Relaxed surfaces of TmIrO4 (P2/c)

Miller indices refer to the conventional cell with roughly a = 4.8 Å, b = 5.8 Å, c = 5.2 Å, beta = 92.0°. A slab's termination, or an adsorbate's site, needn't be the most stable one. Unless it was free, the lattice is the bulk crystal's, which may come from another functional.

A (11-1) slab (12 Ir, 48 O and 12 Tm atoms, net moment 0.1 μB), relaxed in r2SCAN:
72
Lattice="6.8972 0 0 0.8761 13.5386 0 0 0 23.7953" pbc="T T F"
O 6.211 4.989 7.848
O 5.887 11.762 7.776
O 2.976 11.893 7.894
O 2.319 5.189 8.03
O 4.389 2.892 8.177
O 1.249 9.676 8.196
O 3.988 8.935 8.428
O 0.255 2.213 8.456
O 2.644 0.78 8.573
O 6.377 7.462 8.566
Tm 2.231 3.083 8.697
Ir 0.728 6.07 8.728
Tm 5.982 9.741 8.684
Ir 4.601 12.793 8.652
Tm 0.473 0.016 8.923
Tm 4.131 6.722 8.897
Ir 5.808 3.547 9.092
Ir 2.692 10.329 9.076
O 5.271 0.124 9.519
O 2.126 7.067 9.656
O 4.461 11.182 9.795
O 0.633 4.45 9.863
O 4.602 4.836 10.03
O 1.554 11.625 10.055
O 2.576 2.74 10.78
O 6.45 9.516 10.775
O 5.408 2.679 10.874
O 2.449 9.508 10.902
O 0.669 0.603 10.988
O 4.563 7.361 10.961
Tm 5.469 0.628 11.639
O 3.32 0.021 11.72
Ir 3.992 3.863 11.672
Tm 2.529 7.48 11.747
Ir 0.967 10.644 11.69
O 7.257 6.828 11.767
Tm 4.369 11.293 12.048
O 6.537 11.945 12.028
Ir 2.029 1.371 12.124
O 2.701 5.214 12.075
Ir 5.93 8.129 12.106
Tm 0.552 4.606 12.156
O 5.352 4.631 12.808
O 2.335 11.412 12.835
O 0.613 2.555 12.921
O 4.448 9.265 12.894
O 3.445 2.495 13.016
O 7.344 9.257 13.021
O 5.343 7.148 13.74
O 1.419 0.399 13.766
O 5.388 0.785 13.933
O 2.437 7.591 14
O 4.771 11.706 14.139
O 0.75 5.11 14.276
Ir 0.213 1.687 14.704
Ir 4.206 8.444 14.719
Tm 5.548 5.219 14.872
Tm 2.767 12.051 14.898
Tm 3.79 2.151 15.098
Ir 2.297 5.98 15.143
Tm 0.915 9.032 15.111
Ir 6.169 12.703 15.067
O 3.377 4.454 15.222
O 7.418 11.311 15.229
O 5.766 3.022 15.339
O 2.91 9.838 15.368
O 1.632 2.343 15.618
O 5.648 9.098 15.599
O 3.702 0.045 15.766
O 6.707 0.245 15.947
O 3.921 6.88 15.901
O 1.01 7.011 16.02

A (11-1) slab with O added as an adsorbate (12 Ir, 49 O and 12 Tm atoms, net moment 0.7 μB), relaxed in r2SCAN with the first 36 atoms held:
73
Lattice="6.8972 0 0 0.8761 13.5386 0 0 0 23.7953" pbc="T T F"
O 5.887 11.762 6.526
O 6.211 4.989 6.598
O 2.976 11.893 6.644
O 2.319 5.189 6.78
O 4.389 2.892 6.927
O 1.249 9.676 6.946
O 0.255 2.213 7.206
O 3.988 8.935 7.178
O 2.644 0.78 7.323
O 6.377 7.462 7.316
Tm 2.231 3.083 7.447
Tm 5.982 9.741 7.434
Ir 4.601 12.793 7.402
Ir 0.728 6.07 7.478
Tm 4.131 6.722 7.647
Tm 0.473 0.016 7.673
Ir 5.808 3.547 7.842
Ir 2.692 10.329 7.826
O 5.271 0.124 8.269
O 2.126 7.067 8.406
O 4.461 11.182 8.545
O 0.633 4.45 8.613
O 4.602 4.836 8.78
O 1.554 11.625 8.805
O 2.576 2.74 9.53
O 6.45 9.516 9.525
O 5.408 2.679 9.624
O 0.669 0.603 9.738
O 4.563 7.361 9.711
O 2.449 9.508 9.652
Tm 5.469 0.628 10.389
Ir 3.992 3.863 10.422
Ir 0.967 10.644 10.44
O 3.32 0.021 10.47
O 7.257 6.828 10.517
Tm 2.529 7.48 10.497
O 6.555 11.95 10.747
Tm 4.407 11.328 10.769
Ir 1.991 1.373 10.888
Tm 0.566 4.611 10.936
O 2.695 5.221 10.852
Ir 5.932 8.13 10.852
O 5.343 4.644 11.538
O 2.386 11.414 11.531
O 0.519 2.53 11.665
O 4.493 9.312 11.652
O 3.388 2.51 11.767
O 7.348 9.261 11.763
O 1.323 0.395 12.491
O 5.318 7.144 12.461
O 5.375 0.653 12.664
O 2.448 7.652 12.739
O 4.934 11.767 12.931
O 0.694 5.181 13.063
Ir 6.95 1.648 13.415
Ir 4.229 8.465 13.457
Tm 5.476 5.213 13.6
Tm 2.75 12.111 13.617
Tm 3.665 2.125 13.841
Ir 2.272 6.048 13.9
Tm 0.95 9.204 13.855
O 7.605 11.428 13.866
O 5.649 3.011 14.018
O 3.281 4.483 13.986
O 3.02 9.89 14.075
Ir 5.996 12.627 14.186
O 1.48 2.369 14.301
O 5.701 9.099 14.305
O 3.409 0.099 14.482
O 3.949 6.902 14.63
O 6.439 0.404 14.805
O 1.099 7.136 14.812
O 5.816 11.842 15.707

A (11-1) slab (12 Ir, 48 O and 12 Tm atoms, net moment 1.7 μB), relaxed in r2SCAN with the first 36 atoms held:
72
Lattice="6.8972 0 0 0.8761 13.5386 0 0 0 23.7953" pbc="T T F"
O 5.887 11.762 6.526
O 6.211 4.989 6.598
O 2.976 11.893 6.644
O 2.319 5.189 6.78
O 4.389 2.892 6.927
O 1.249 9.676 6.946
O 0.255 2.213 7.206
O 3.988 8.935 7.178
O 2.644 0.78 7.323
O 6.377 7.462 7.316
Tm 2.231 3.083 7.447
Tm 5.982 9.741 7.434
Ir 4.601 12.793 7.402
Ir 0.728 6.07 7.478
Tm 4.131 6.722 7.647
Tm 0.473 0.016 7.673
Ir 5.808 3.547 7.842
Ir 2.692 10.329 7.826
O 5.271 0.124 8.269
O 2.126 7.067 8.406
O 4.461 11.182 8.545
O 0.633 4.45 8.613
O 4.602 4.836 8.78
O 1.554 11.625 8.805
O 2.576 2.74 9.53
O 6.45 9.516 9.525
O 5.408 2.679 9.624
O 0.669 0.603 9.738
O 4.563 7.361 9.711
O 2.449 9.508 9.652
Tm 5.469 0.628 10.389
Ir 3.992 3.863 10.422
Ir 0.967 10.644 10.44
O 3.32 0.021 10.47
O 7.257 6.828 10.517
Tm 2.529 7.48 10.497
O 2.697 5.22 10.832
Tm 4.385 11.301 10.78
O 6.541 11.941 10.77
Ir 2.016 1.373 10.883
Tm 0.559 4.611 10.924
Ir 5.934 8.129 10.854
O 5.345 4.63 11.554
O 2.361 11.413 11.565
O 0.609 2.562 11.692
O 4.472 9.285 11.652
O 3.397 2.522 11.771
O 7.354 9.256 11.769
O 1.398 0.401 12.525
O 5.344 7.144 12.477
O 5.397 0.859 12.595
O 2.452 7.607 12.748
O 4.841 11.708 12.919
O 0.722 5.148 13.046
Ir 0.144 1.69 13.445
Ir 4.23 8.444 13.467
Tm 5.511 5.209 13.622
Tm 2.746 12.061 13.628
Tm 3.768 2.122 13.837
Ir 2.294 5.998 13.896
Tm 0.947 9.081 13.86
O 3.327 4.447 13.97
O 7.526 11.351 13.954
Ir 6.084 12.641 14.022
O 5.711 3.036 14.098
O 2.964 9.855 14.105
O 5.681 9.102 14.335
O 1.585 2.308 14.37
O 3.604 0.032 14.577
O 3.951 6.869 14.639
O 6.499 0.32 14.79
O 1.074 7.06 14.805

A (11-1) slab with O2H added as an adsorbate (1 H, 12 Ir, 50 O and 12 Tm atoms, net moment 0.4 μB), relaxed in r2SCAN with the first 36 atoms held:
75
Lattice="6.8972 0 0 0.8761 13.5386 0 0 0 23.7953" pbc="T T F"
O 5.887 11.762 6.526
O 6.211 4.989 6.598
O 2.976 11.893 6.644
O 2.319 5.189 6.78
O 4.389 2.892 6.927
O 1.249 9.676 6.946
O 0.255 2.213 7.206
O 3.988 8.935 7.178
O 2.644 0.78 7.323
O 6.377 7.462 7.316
Tm 2.231 3.083 7.447
Tm 5.982 9.741 7.434
Ir 4.601 12.793 7.402
Ir 0.728 6.07 7.478
Tm 4.131 6.722 7.647
Tm 0.473 0.016 7.673
Ir 5.808 3.547 7.842
Ir 2.692 10.329 7.826
O 5.271 0.124 8.269
O 2.126 7.067 8.406
O 4.461 11.182 8.545
O 0.633 4.45 8.613
O 4.602 4.836 8.78
O 1.554 11.625 8.805
O 2.576 2.74 9.53
O 6.45 9.516 9.525
O 5.408 2.679 9.624
O 0.669 0.603 9.738
O 4.563 7.361 9.711
O 2.449 9.508 9.652
Tm 5.469 0.628 10.389
Ir 3.992 3.863 10.422
Ir 0.967 10.644 10.44
O 3.32 0.021 10.47
O 7.257 6.828 10.517
Tm 2.529 7.48 10.497
O 2.71 5.207 10.734
O 6.524 11.942 10.825
Ir 2.039 1.367 10.863
Tm 0.549 4.597 10.855
Ir 5.899 8.124 10.881
Tm 4.376 11.326 10.873
O 5.382 4.628 11.536
O 2.299 11.444 11.569
O 0.626 2.549 11.662
O 4.418 9.27 11.661
O 3.454 2.5 11.762
O 7.307 9.26 11.763
O 1.483 0.418 12.503
O 5.472 0.797 12.642
O 5.308 7.182 12.557
O 2.447 7.452 12.704
O 0.984 4.991 12.946
O 4.59 11.894 12.994
Ir 0.272 1.676 13.424
Ir 4.03 8.462 13.481
Tm 2.505 12.007 13.625
Tm 5.874 5.33 13.751
Ir 6.12 12.8 13.844
Tm 3.813 2.455 13.855
O 3.691 4.739 13.889
Tm 0.7 8.984 13.854
O 7.2 11.277 13.937
O 5.893 3.032 14.036
Ir 2.186 5.994 14.115
O 2.687 9.822 14.062
O 1.665 2.411 14.386
O 5.436 9.195 14.366
O 0.525 6.959 14.501
O 6.883 0.148 14.616
O 3.988 0.355 14.671
O 3.492 7.214 14.911
H 0.656 3.567 15.35
O 0.439 4.481 15.658
O 1.786 4.999 15.711
